Relaxed point defects in Sr4Zr3O10 (Pbca)

Each is one defect in a periodic cell, named by the atoms that it adds and removes. Nearby atoms may have rearranged, and its site needn't be the most stable one. Unless it was free, the lattice is the bulk crystal's, which may come from another functional.

One Sr vacancy (O160Sr63Zr48, charge -2), loosely relaxed in r2SCAN:
271
Lattice="0 11.6633 0 -11.6338 5.8316 0 0 0 29.1255" pbc="T T T"
Zr -5.81 5.823 0.006
O -1.243 1.651 0.298
O -1.656 4.572 0.319
O -7.063 7.485 0.323
O -1.255 7.487 0.303
O -7.477 10.401 0.325
O -1.657 10.405 0.321
O -7.063 13.318 0.349
O -7.467 4.567 0.364
Sr -5.832 3.083 2.024
Sr -0.026 3.085 2
Sr -8.704 6.005 2.019
Sr -2.867 6.01 2.008
Sr -5.843 8.921 2.013
Sr -0.028 8.914 2.003
Sr -8.701 11.833 2.012
Sr -2.873 11.833 2.01
O -3.31 2.802 2.055
O -11.22 5.725 2.055
O -5.379 5.732 2.07
O -9.144 8.647 2.06
O -3.321 8.649 2.058
O -11.221 11.563 2.053
O -5.392 11.564 2.063
O -9.147 14.473 2.066
O -1.243 1.669 3.82
O -7.472 4.584 3.827
O -1.659 4.585 3.821
O -7.062 7.5 3.823
O -1.247 7.501 3.819
O -7.472 10.415 3.822
O -1.659 10.417 3.824
O -7.063 13.332 3.827
Zr -2.913 2.909 4.11
Zr -5.803 5.826 4.117
Zr -8.733 8.742 4.109
Zr -2.916 8.742 4.112
Zr -11.622 11.657 4.107
Zr -5.804 11.658 4.114
Zr -8.733 14.573 4.113
Zr -11.622 17.487 4.107
O -4.564 4.169 4.397
O -9.971 7.085 4.391
O -4.155 7.09 4.402
O -10.382 10.004 4.391
O -4.565 10.003 4.398
O -9.973 12.918 4.396
O -4.156 12.921 4.397
O -10.381 15.836 4.397
Sr -0.053 2.745 5.984
Sr -8.668 5.661 5.988
Sr -2.847 5.662 5.987
Sr -5.875 8.58 5.987
Sr -0.056 8.577 5.986
Sr -8.667 11.493 5.987
Sr -2.847 11.495 5.987
Sr -5.874 14.409 5.988
O -2.536 3.031 6.174
O -6.183 5.949 6.179
O -0.365 5.95 6.173
O -8.361 8.863 6.176
O -2.537 8.867 6.176
O -6.183 11.778 6.178
O -0.363 11.78 6.174
O -8.359 14.695 6.179
O -5.448 3.03 8.387
O -9.091 5.942 8.389
O -3.273 5.947 8.388
O -11.269 8.862 8.385
O -5.454 8.86 8.388
O -9.092 11.779 8.388
O -3.274 11.773 8.388
O -11.273 14.692 8.39
Sr -2.961 2.742 8.552
Sr -5.76 5.663 8.554
Sr -8.782 8.575 8.553
Sr -2.964 8.577 8.553
Sr -11.58 11.495 8.552
Sr -5.761 11.493 8.554
Sr -8.784 14.409 8.554
Sr -11.579 17.324 8.553
O -1.244 1.244 10.171
O -7.481 4.161 10.17
O -1.666 4.162 10.171
O -7.062 7.077 10.174
O -1.243 7.076 10.178
O -7.484 9.993 10.172
O -1.667 9.992 10.177
O -7.061 12.911 10.171
Zr -0.009 2.907 10.436
Zr -8.718 5.822 10.438
Zr -2.902 5.824 10.437
Zr -5.825 8.74 10.437
Zr -0.009 8.74 10.44
Zr -8.718 11.656 10.436
Zr -2.902 11.655 10.438
Zr -5.824 14.572 10.436
O -4.567 4.58 10.745
O -9.974 7.494 10.743
O -4.16 7.496 10.744
O -10.384 10.41 10.744
O -4.569 10.411 10.744
O -9.976 13.327 10.747
O -4.158 13.327 10.745
O -10.384 16.242 10.747
O -0.425 2.809 12.496
Sr -2.938 3.087 12.529
O -8.302 5.719 12.504
O -2.497 5.73 12.506
Sr -11.611 6.001 12.528
Sr -5.787 6.002 12.527
O -6.239 8.644 12.505
O -0.421 8.645 12.509
Sr -8.754 8.921 12.522
Sr -2.937 8.917 12.526
O -8.302 11.565 12.502
O -2.495 11.558 12.507
Sr -11.613 11.837 12.522
Sr -5.788 11.837 12.525
O -6.233 14.477 12.505
Sr -8.752 14.746 12.528
O -4.576 4.579 14.247
O -9.973 7.488 14.225
O -4.159 7.495 14.235
O -10.386 10.413 14.216
O -4.575 10.412 14.237
O -9.974 13.328 14.243
O -4.153 13.329 14.244
O -10.39 16.24 14.242
Zr -8.728 5.829 14.559
Zr -2.913 5.83 14.567
Zr -11.632 8.746 14.558
Zr -5.818 8.746 14.563
Zr -0.002 8.744 14.572
Zr -8.729 11.66 14.559
Zr -2.911 11.66 14.569
Zr -5.819 14.575 14.566
O -1.24 1.235 14.859
O -7.49 4.15 14.86
O -1.677 4.151 14.853
O -7.059 7.069 14.864
O -1.243 7.068 14.862
O -7.491 9.984 14.86
O -1.675 9.984 14.864
O -7.055 12.898 14.852
Sr -2.887 2.74 16.611
O -5.41 3.007 16.608
Sr -5.852 5.652 16.618
Sr -0.026 5.665 16.619
O -9.143 5.914 16.599
O -3.339 5.944 16.601
Sr -8.695 8.574 16.62
Sr -2.882 8.575 16.625
O -11.193 8.866 16.566
O -5.401 8.858 16.599
Sr -5.85 11.498 16.616
Sr -0.031 11.478 16.617
O -9.135 11.777 16.597
O -3.337 11.765 16.606
Sr -8.705 14.411 16.62
O -11.228 14.682 16.611
O -1.258 1.253 18.31
O -1.666 4.184 18.325
O -7.483 4.167 18.373
O -7.067 7.085 18.363
O -1.255 7.079 18.366
O -7.474 10.013 18.368
O -1.673 9.994 18.376
O -7.061 12.915 18.376
Zr -5.805 2.924 18.706
Zr -0.001 2.927 18.672
Zr -8.745 5.84 18.688
Zr -2.917 5.833 18.689
Zr -5.814 8.762 18.689
Zr -0.007 8.752 18.722
Zr -8.743 11.679 18.689
Zr -2.903 11.681 18.696
O -4.601 4.61 18.92
O -9.946 7.521 18.891
O -4.143 7.516 18.932
O -10.401 10.445 18.891
O -4.576 10.434 18.938
O -9.951 13.361 18.921
O -4.135 13.353 18.959
O -10.42 16.273 18.969
O -0.357 2.812 20.627
Sr -2.779 3.069 20.638
Sr -0.074 5.905 20.618
Sr -5.879 6.022 20.56
Sr -8.714 8.925 20.589
Sr -2.872 8.927 20.584
Sr -5.887 11.828 20.569
Sr -8.69 14.764 20.575
Sr -0.029 0.283 20.658
O -8.365 5.729 20.722
O -2.572 5.692 20.736
O -0.392 8.576 20.729
O -6.173 8.65 20.711
O -8.389 11.549 20.735
O -2.529 11.58 20.74
O -6.21 14.471 20.733
O -8.609 8.577 22.941
O -11.195 17.196 22.942
O -3.391 2.781 22.953
O -5.53 5.774 22.959
O -3.306 8.6 22.952
O -5.509 11.554 22.955
O -11.252 11.96 22.965
O -9.009 14.478 22.968
Sr -8.745 5.993 23.128
Sr -3.017 6.016 23.14
Sr -5.882 8.886 23.147
Sr -11.546 14.61 23.144
Sr -5.827 3.09 23.157
Sr -3.005 11.831 23.152
Sr -8.76 11.865 23.155
O -1.66 10.39 24.719
O -1.371 1.542 24.823
O -7.491 4.598 24.778
O -1.748 4.667 24.803
O -1.275 7.497 24.838
O -7.495 10.44 24.821
O -7.085 13.329 24.779
Zr -2.864 2.932 24.931
Zr -11.632 5.848 24.909
Zr -0.015 5.782 24.931
O -7.031 7.514 24.933
Zr -5.83 5.841 25.037
Zr -8.765 8.757 24.951
Zr -2.909 8.755 24.992
Zr -5.836 11.674 25.022
Zr -8.739 14.591 25.04
O -4.574 4.172 25.294
O -9.972 7.082 25.275
O -4.166 7.084 25.333
O -4.568 10.021 25.309
O -10.317 10.081 25.336
O -10.003 12.959 25.348
O -4.209 12.953 25.323
O -10.375 15.839 25.352
Sr -2.907 5.665 27.042
Sr -11.604 8.572 27.006
Sr -8.774 11.48 27.042
Sr -2.882 11.556 27.014
Sr -11.627 14.394 27.038
O -2.504 3.022 27.071
Sr -8.76 5.686 27.053
O -6.22 5.872 27.113
O -0.387 5.922 27.074
Sr -5.822 8.582 27.058
O -8.345 8.831 27.088
O -2.517 8.893 27.083
O -0.358 11.744 27.067
O -6.241 11.773 27.1
Sr -5.754 14.42 27.056
O -8.274 14.701 27.104
O -9.951 7.051 28.848
O -4.141 7.062 28.832
O -10.415 9.961 28.831
O -9.946 12.887 28.844
O -4.135 12.889 28.823
O -10.396 15.794 28.842
O -4.579 4.136 28.858
O -4.603 9.969 28.855
Zr -2.898 2.913 29.102
Zr -8.726 8.743 29.107
Zr -2.917 8.756 29.103
Zr -11.63 11.659 29.094
Zr -5.815 11.663 29.117
Zr -8.715 14.577 29.122
Zr -11.627 17.481 29.093

One Sr vacancy (O160Sr63Zr48, charge -1, atomic moments summing to 0.9 μB), loosely relaxed in r2SCAN:
271
Lattice="0 11.6633 0 -11.6338 5.8316 0 0 0 29.1255" pbc="T T T"
Zr -8.731 8.748 -0.003
Zr -8.72 14.585 -0.002
O -1.25 1.672 0.276
O -7.475 4.594 0.313
O -1.668 4.586 0.289
O -7.056 7.513 0.314
O -1.246 7.499 0.282
O -7.49 10.413 0.299
O -1.662 10.418 0.309
O -7.06 13.328 0.325
O -3.325 2.82 2.033
Sr -5.844 3.095 2.023
Sr -0.035 3.085 2.009
O -11.226 5.736 2.042
O -5.393 5.745 2.034
Sr -8.71 6.003 2.023
Sr -2.869 6.011 2.013
O -3.316 8.64 2.046
O -9.146 8.651 2.041
Sr -5.836 8.926 2.027
Sr -0.027 8.921 2.01
O -11.222 11.555 2.037
Sr -8.701 11.84 2.023
Sr -2.876 11.844 2.015
O -5.397 11.566 2.05
O -9.141 14.486 2.053
O -1.251 1.67 3.803
O -7.471 4.584 3.805
O -1.66 4.585 3.805
O -7.066 7.5 3.806
O -1.246 7.499 3.807
O -7.473 10.413 3.808
O -1.66 10.417 3.811
O -7.065 13.332 3.812
Zr -2.918 2.914 4.104
Zr -11.626 5.828 4.106
Zr -5.808 5.831 4.112
Zr -8.734 8.744 4.113
Zr -2.914 8.744 4.112
Zr -11.623 11.657 4.104
Zr -5.807 11.661 4.115
Zr -8.732 14.576 4.114
O -4.574 4.169 4.368
O -9.969 7.084 4.372
O -4.155 7.086 4.381
O -10.387 9.998 4.373
O -4.57 9.999 4.379
O -9.969 12.915 4.375
O -4.154 12.918 4.377
O -10.386 15.834 4.379
Sr -0.058 2.752 5.988
Sr -8.674 5.666 5.991
Sr -2.849 5.665 5.99
Sr -5.87 8.583 5.992
Sr -0.052 8.578 5.99
Sr -8.672 11.497 5.992
Sr -2.851 11.497 5.99
Sr -5.869 14.416 5.991
O -2.549 3.034 6.163
O -6.181 5.946 6.165
O -0.36 5.942 6.165
O -8.363 8.862 6.168
O -2.54 8.861 6.169
O -6.18 11.778 6.171
O -0.363 11.785 6.166
O -8.361 14.697 6.171
O -5.452 3.03 8.39
O -9.088 5.943 8.391
O -3.27 5.947 8.39
O -11.275 8.859 8.389
O -5.456 8.858 8.391
O -9.09 11.777 8.391
O -3.269 11.772 8.392
O -11.276 14.689 8.393
Sr -2.962 2.746 8.56
Sr -5.761 5.665 8.562
Sr -8.784 8.579 8.563
Sr -2.962 8.582 8.562
Sr -11.581 11.495 8.561
Sr -5.76 11.496 8.564
Sr -8.783 14.412 8.563
Sr -11.58 17.327 8.56
O -1.245 1.245 10.182
O -7.482 4.162 10.18
O -1.666 4.163 10.182
O -7.062 7.078 10.184
O -1.244 7.077 10.188
O -7.482 9.994 10.182
O -1.665 9.994 10.187
O -7.062 12.912 10.181
Zr -0.009 2.908 10.444
Zr -8.718 5.823 10.445
Zr -2.902 5.825 10.444
Zr -5.825 8.74 10.445
Zr -0.009 8.74 10.448
Zr -8.719 11.656 10.443
Zr -2.901 11.656 10.447
Zr -5.825 14.573 10.443
O -4.159 13.327 10.749
O -4.569 4.581 10.75
O -9.975 7.495 10.752
O -4.159 7.497 10.752
O -10.384 10.411 10.751
O -4.569 10.411 10.752
O -9.976 13.327 10.754
O -10.384 16.242 10.752
O -0.424 2.81 12.508
Sr -2.938 3.085 12.535
O -8.304 5.719 12.514
O -2.5 5.728 12.517
Sr -11.609 6 12.535
Sr -5.787 6 12.536
O -6.235 8.643 12.516
O -0.418 8.645 12.519
Sr -8.754 8.92 12.53
Sr -2.936 8.918 12.537
O -8.304 11.564 12.512
O -2.496 11.561 12.519
Sr -11.613 11.835 12.531
Sr -5.787 11.836 12.535
O -6.229 14.478 12.516
Sr -8.751 14.744 12.536
O -9.97 7.492 14.24
O -10.387 10.415 14.235
O -4.577 4.582 14.266
O -4.155 7.499 14.255
O -4.575 10.416 14.259
O -9.971 13.329 14.26
O -4.151 13.332 14.258
O -10.391 16.242 14.256
Zr 0.001 2.914 14.565
Zr -8.727 5.829 14.566
Zr -2.911 5.829 14.575
Zr -5.818 8.746 14.57
Zr -0.001 8.745 14.579
Zr -8.727 11.659 14.565
Zr -2.909 11.663 14.578
Zr -5.819 14.575 14.575
O -1.239 1.237 14.874
O -7.486 4.153 14.874
O -1.673 4.155 14.869
O -7.059 7.071 14.879
O -1.244 7.071 14.874
O -7.488 9.986 14.871
O -1.673 9.987 14.878
O -7.054 12.9 14.862
Sr -2.886 2.744 16.617
O -5.411 2.996 16.623
Sr -5.85 5.645 16.621
Sr -0.02 5.665 16.62
O -9.143 5.915 16.608
O -3.336 5.937 16.615
Sr -8.699 8.575 16.621
Sr -2.881 8.571 16.622
O -11.198 8.864 16.577
O -5.402 8.86 16.613
Sr -5.845 11.499 16.614
Sr -0.031 11.478 16.624
O -9.124 11.77 16.609
O -3.33 11.777 16.622
Sr -8.703 14.406 16.617
O -11.225 14.681 16.62
O -1.246 1.252 18.356
O -7.486 4.158 18.382
O -1.665 4.172 18.357
O -7.058 7.075 18.388
O -1.257 7.075 18.38
O -7.482 9.992 18.397
O -1.675 9.989 18.381
O -7.055 12.9 18.397
Zr -5.802 2.92 18.717
Zr -8.745 5.832 18.683
Zr -2.919 5.828 18.694
Zr -0.004 8.746 18.722
Zr -11.62 8.758 18.67
Zr -5.806 8.757 18.688
Zr -8.743 11.671 18.692
Zr -2.901 11.68 18.704
O -4.603 4.605 18.93
O -9.93 7.524 18.895
O -4.143 7.509 18.949
O -10.394 10.44 18.879
O -4.569 10.428 18.946
O -9.949 13.352 18.925
O -4.134 13.35 18.983
O -10.421 16.271 18.97
O -0.292 2.841 20.647
Sr -2.75 3.064 20.635
Sr -0.061 5.881 20.613
Sr -5.89 6.01 20.559
Sr -8.692 8.896 20.581
Sr -2.849 8.929 20.566
Sr -5.895 11.808 20.555
Sr -8.702 14.771 20.558
Sr -0.014 0.281 20.652
O -8.38 5.725 20.727
O -2.564 5.687 20.741
O -0.38 8.574 20.731
O -6.168 8.655 20.72
O -2.513 11.579 20.748
O -6.234 14.458 20.741
O -8.404 11.507 20.753
O -3.398 2.781 22.949
O -3.29 8.613 22.944
O -5.505 11.555 22.944
O -5.523 5.787 22.967
O -8.474 8.364 22.994
O -11.239 11.951 22.963
O -8.999 14.529 22.974
O -11.215 17.187 22.953
Sr -5.828 3.036 23.136
Sr -8.757 5.858 23.144
Sr -2.996 6.033 23.109
Sr -5.817 8.9 23.125
Sr -3 11.822 23.135
Sr -8.758 11.931 23.145
Sr -11.557 14.638 23.128
O -1.667 10.401 24.735
O -1.355 1.566 24.795
O -7.459 4.568 24.808
O -1.764 4.677 24.786
O -7.104 7.498 24.802
O -1.278 7.5 24.828
O -7.523 10.425 24.768
O -7.099 13.307 24.776
Zr -0.009 0.025 24.919
Zr -2.851 2.926 24.915
Zr -0.032 5.796 24.915
Zr -5.785 5.779 25.025
Zr -8.806 8.775 25.044
Zr -2.902 8.762 24.992
Zr -5.843 11.66 25.005
Zr -8.744 14.586 25.055
O -4.583 4.165 25.309
O -9.979 7.084 25.295
O -4.189 7.099 25.316
O -4.581 10.007 25.283
O -10.348 10.059 25.314
O -4.218 12.947 25.303
O -10.003 12.951 25.34
O -10.365 15.848 25.353
Sr -0.017 2.744 27.041
Sr -2.89 5.671 27.046
Sr 0.001 8.571 27.044
Sr -2.893 11.557 27.02
O -2.519 3.02 27.054
Sr -8.787 5.66 27.066
O -0.379 5.917 27.062
O -6.278 6.02 27.06
Sr -5.774 8.617 27.081
O -8.311 8.817 27.057
O -2.529 8.896 27.075
Sr -8.77 11.519 27.064
O -6.239 11.733 27.084
O -0.376 11.758 27.064
Sr -5.755 14.37 27.055
O -8.273 14.678 27.102
O -4.592 4.168 28.79
O -9.955 7.067 28.831
O -4.146 7.077 28.8
O -10.4 9.973 28.796
O -9.952 12.9 28.834
O -4.154 12.907 28.802
O -10.394 15.81 28.821
O -4.596 9.979 28.853
Zr -2.913 2.926 29.092
Zr -5.817 5.85 29.116
Zr -2.91 8.761 29.108
Zr -11.629 11.663 29.09
Zr -5.817 11.665 29.121
Zr 0 11.66 29.092

One Zr vacancy (O160Sr64Zr47, charge -4), loosely relaxed in r2SCAN:
271
Lattice="0 11.6633 0 -11.6338 5.8316 0 0 0 29.1255" pbc="T T T"
Zr -2.924 2.953 0.016
Zr -5.849 5.859 0.041
Zr -8.734 8.755 0.007
Zr -2.901 8.751 0.036
Zr -5.786 11.689 0.036
Zr -8.75 14.612 0.012
Zr -0.01 5.841 0.061
O -1.257 1.749 0.22
O -1.734 4.669 0.183
O -7.019 7.579 0.191
O -1.701 10.461 0.241
O -7.524 4.637 0.283
O -1.221 7.545 0.273
O -7.467 10.454 0.275
O -7.056 13.368 0.259
O -11.286 5.897 1.866
O -3.333 2.914 2.038
O -3.394 8.533 2.015
O -9.087 8.648 2.03
O -11.266 11.422 2.043
O -5.308 11.596 2.024
Sr -8.743 11.822 2.031
O -9.132 14.496 2.006
Sr -5.86 3.116 2.063
O -5.43 5.742 2.053
Sr -2.892 5.969 2.073
Sr -5.884 8.94 2.053
Sr -11.601 8.629 2.204
Sr -2.64 11.908 2.18
Sr -8.929 5.95 2.305
Sr -0.055 9.263 2.309
O -1.254 7.494 3.808
O -6.992 7.577 3.835
O -1.805 10.302 3.801
O -7.489 10.495 3.753
O -6.991 13.335 3.769
O -1.396 1.712 3.888
O -7.487 4.548 3.856
O -1.725 4.658 3.886
Zr -2.957 8.722 4.095
Zr -5.777 11.653 4.105
Zr -8.749 14.509 4.104
Zr -2.917 2.948 4.17
Zr -5.875 5.834 4.182
Zr -8.703 8.771 4.182
Zr -11.627 11.654 4.15
O -9.874 12.766 4.206
O -4.678 9.911 4.293
O -10.295 15.703 4.298
O -4.64 4.172 4.426
O -4.174 7.008 4.439
O -9.798 7.151 4.403
O -10.447 9.937 4.442
O -4.161 12.926 4.432
Sr -11.63 8.103 5.822
Sr -2.501 11.556 5.809
Sr -9.047 5.517 5.936
Sr -0.144 8.934 5.945
Sr -2.802 5.709 5.989
Sr -5.821 8.568 5.995
Sr -8.668 11.548 5.979
Sr -5.892 14.373 5.959
O -2.531 3.058 6.223
O -6.307 5.967 6.204
O -0.328 6.117 6.175
O -2.657 8.857 6.187
O -8.256 9.027 6.211
O -6.2 11.78 6.167
O -8.39 14.489 6.188
O -0.184 11.537 6.495
O -5.449 3 8.405
O -9.023 5.914 8.446
O -3.314 5.972 8.408
O -11.247 8.798 8.408
O -5.447 8.855 8.431
O -3.246 11.746 8.415
O -9.095 11.763 8.425
O -11.249 14.667 8.446
Sr -2.936 2.701 8.522
Sr -5.824 5.629 8.505
Sr -8.759 8.539 8.494
Sr -2.953 8.619 8.535
Sr -11.572 11.477 8.469
Sr -5.726 11.475 8.492
Sr -8.783 14.373 8.545
Sr -11.53 17.339 8.73
O -7.483 4.113 10.218
O -1.664 4.154 10.165
O -7.02 7.032 10.238
O -1.222 7.038 10.191
O -7.508 9.934 10.204
O -7.033 12.862 10.191
O -1.278 1.268 10.278
O -1.65 9.975 10.25
Zr -2.908 5.819 10.41
Zr -11.626 8.745 10.413
Zr -5.816 8.726 10.443
Zr -8.707 11.628 10.432
Zr -2.909 11.641 10.432
Zr -11.621 14.53 10.442
Zr -5.812 14.548 10.429
Zr -8.695 5.799 10.459
O -4.552 4.548 10.772
O -10.001 7.437 10.784
O -4.149 7.485 10.8
O -10.367 10.382 10.789
O -4.563 10.387 10.785
O -9.963 13.288 10.804
O -4.174 13.292 10.793
O -10.34 16.185 10.841
O -0.404 2.839 12.533
Sr -2.919 3.072 12.486
O -8.265 5.722 12.549
O -2.491 5.709 12.524
Sr -11.611 6.009 12.52
Sr -5.761 6.001 12.505
O -6.239 8.642 12.54
O -0.425 8.594 12.542
Sr -8.754 8.904 12.501
Sr -2.925 8.917 12.513
O -8.286 11.534 12.533
O -2.493 11.543 12.542
Sr -11.608 11.806 12.502
Sr -5.78 11.829 12.509
O -6.233 14.459 12.53
Sr -8.747 14.741 12.515
O -4.578 4.59 14.27
O -9.959 7.5 14.261
O -4.141 7.504 14.265
O -10.388 10.422 14.272
O -4.579 10.423 14.276
O -9.95 13.336 14.275
O -4.133 13.343 14.265
O -10.391 16.249 14.262
Zr -8.717 5.825 14.569
Zr -2.902 5.824 14.559
Zr -11.628 8.745 14.562
Zr -5.815 8.742 14.568
Zr -8.715 11.655 14.563
Zr -2.905 11.659 14.565
Zr -11.629 14.567 14.562
Zr -5.811 14.574 14.561
O -1.235 1.243 14.886
O -7.476 4.157 14.903
O -1.658 4.161 14.896
O -7.06 7.08 14.911
O -1.243 7.073 14.902
O -7.474 9.991 14.907
O -1.656 9.992 14.896
O -7.051 12.905 14.89
Sr -2.88 2.738 16.605
O -5.388 3.012 16.618
Sr -5.838 5.648 16.607
Sr -0.019 5.652 16.607
O -9.153 5.934 16.62
O -3.331 5.93 16.617
Sr -8.695 8.568 16.609
Sr -2.875 8.563 16.604
O -5.382 8.849 16.621
O -11.204 8.85 16.619
Sr -5.839 11.483 16.607
Sr -0.026 11.48 16.605
O -9.142 11.764 16.619
O -3.328 11.771 16.62
Sr -8.695 14.395 16.606
O -11.206 14.676 16.619
O -1.25 1.256 18.364
O -7.47 4.172 18.362
O -1.652 4.172 18.363
O -7.068 7.088 18.364
O -1.25 7.086 18.363
O -7.468 10.003 18.367
O -1.653 10.003 18.364
O -7.068 12.919 18.362
Zr -5.81 2.921 18.69
Zr -8.729 5.838 18.691
Zr -2.912 5.838 18.688
Zr -11.625 8.754 18.69
Zr -5.806 8.754 18.69
Zr -8.728 11.67 18.691
Zr -2.912 11.671 18.691
Zr -11.626 14.585 18.691
O -4.574 4.588 18.944
O -9.964 7.504 18.95
O -4.145 7.504 18.946
O -10.39 10.421 18.947
O -4.574 10.422 18.947
O -9.964 13.335 18.948
O -4.148 13.336 18.95
O -10.39 16.25 18.948
Sr -0.053 0.174 20.579
Sr -2.853 3.092 20.578
Sr -5.868 6.008 20.58
Sr -0.055 6.005 20.582
Sr -8.663 8.922 20.579
Sr -2.854 8.918 20.584
Sr -5.87 11.839 20.582
Sr -8.674 14.755 20.582
O -0.367 2.807 20.726
O -8.351 5.717 20.724
O -2.541 5.717 20.726
O -6.179 8.634 20.726
O -0.368 8.63 20.727
O -8.353 11.55 20.727
O -2.538 11.548 20.727
O -6.191 14.468 20.724
O -3.312 2.82 22.912
O -11.244 5.701 22.91
O -5.466 5.718 22.926
O -9.083 8.642 22.923
O -3.29 8.612 22.924
O -5.448 11.543 22.925
O -11.258 11.556 22.926
O -9.095 14.462 22.93
Sr -5.772 3.093 23.147
Sr -8.779 6.016 23.144
Sr -2.986 5.999 23.149
Sr -11.558 8.933 23.142
Sr -8.787 11.84 23.149
Sr -2.98 11.846 23.144
Sr -5.761 8.914 23.153
Sr -11.572 14.746 23.151
O -1.278 1.653 24.628
O -7.478 4.571 24.702
O -1.643 4.562 24.68
O -7.086 7.48 24.704
O -1.265 7.478 24.702
O -7.461 10.4 24.684
O -1.648 10.386 24.664
O -7.085 13.313 24.699
Zr -0.023 0.02 24.996
Zr -2.9 2.928 25
Zr -5.835 5.842 25.021
Zr -0.016 5.842 25.02
Zr -8.71 8.765 25.021
Zr -2.897 8.757 25.011
Zr -5.835 11.676 25.016
Zr -8.722 14.592 25.019
O -4.576 4.167 25.254
O -9.98 7.089 25.257
O -4.17 7.084 25.269
O -10.384 10.001 25.266
O -4.562 10.003 25.271
O -9.981 12.917 25.281
O -4.161 12.916 25.262
O -10.393 15.833 25.284
O -2.52 3.049 27.026
O -6.24 5.918 27.046
O -0.412 5.924 27.047
O -2.5 8.833 27.044
O -8.283 8.893 27.034
O -6.219 11.77 27.047
O -0.499 11.83 26.979
O -8.296 14.674 27.042
Sr -8.747 5.676 27.11
Sr -2.941 5.685 27.134
Sr -11.627 8.639 27.128
Sr -5.779 8.587 27.136
Sr -8.745 11.519 27.144
Sr -2.972 11.497 27.13
Sr -11.62 14.388 27.14
Sr -5.785 14.427 27.125
O -10.014 7.18 28.662
O -10.335 10.071 28.75
O -4.192 12.993 28.733
O -10.359 15.898 28.684
O -4.591 4.212 28.788
O -4.181 7.112 28.76
O -4.549 10.035 28.764
O -9.994 12.948 28.783
Zr -0.001 0.032 29.078
